Relaxed crystal structures

WSi2 (P6222), relaxed in HSE06:
{"group": "P6_222", "cell": {"a": 4.577, "c": 6.59}, "sites": [["W", "3c", 0.5, 0, 0], ["Si", "6i", 0.1635, 0.327, 0]]}

Ba2W2N5 (C2/m), relaxed in HSE06:
{"group": "C2/m", "cell": {"a": 11.69, "b": 3.942, "c": 6.66, "beta": 100.25}, "sites": [["Ba", "4i", 0.4109, 0, 0.6786], ["W", "4i", 0.148, 0, 0.9008], ["N", "2a", 0, 0, 0], ["N", "4i", 0.1226, 0, 0.6305], ["N", "4i", 0.3222, 0, 0.0201]]}

TaNbW2S8 (Pmm2), relaxed in HSE06:
{"group": "Pmm2", "cell": {"a": 3.251, "b": 13.471, "c": 5.644}, "sites": [["Ta", "1a", 0, 0, 0], ["Nb", "1b", 0, 0.5, 0.3478], ["W", "1c", 0.5, 0, 0.511], ["W", "1d", 0.5, 0.5, 0.8348], ["S", "2g", 0, 0.1128, 0.3447], ["S", "2g", 0, 0.3875, 1.0015], ["S", "2h", 0.5, 0.1159, 0.8359], ["S", "2h", 0.5, 0.3841, 0.5122]]}

WOI2Br (C2/m), relaxed in HSE06:
{"group": "C2/m", "cell": {"a": 15.614, "b": 3.766, "c": 13.024, "beta": 118.99}, "sites": [["W", "4i", 0.1078, 0, 0.1782], ["O", "4i", 0.3986, 0, 0.831], ["I", "4i", 0.0988, 0, 0.9548], ["I", "4i", 0.0986, 0, 0.3755], ["Br", "4i", 0.2862, 0, 0.2725]]}

WOI2Br (P42/mnm), relaxed in HSE06:
{"group": "P4_2/mnm", "cell": {"a": 13.054, "c": 3.756}, "sites": [["W", "4f", 0.0812, 0.0812, 0], ["O", "4g", 0.5776, 0.4224, 0], ["Br", "4g", 0.1111, 0.8889, 0], ["I", "8i", 0.2883, 0.0898, 0]]}

WSeCl3 (C2/m), relaxed in HSE06:
{"group": "C2/m", "cell": {"a": 13.096, "b": 6.813, "c": 8.563, "beta": 128.97}, "sites": [["W", "4g", 0, 0.2069, 0], ["Se", "4i", 0.1905, 0, 0.1659], ["Cl", "4i", 0.3431, 0, 0.8636], ["Cl", "8j", 0.0171, 0.2532, 0.2793]]}
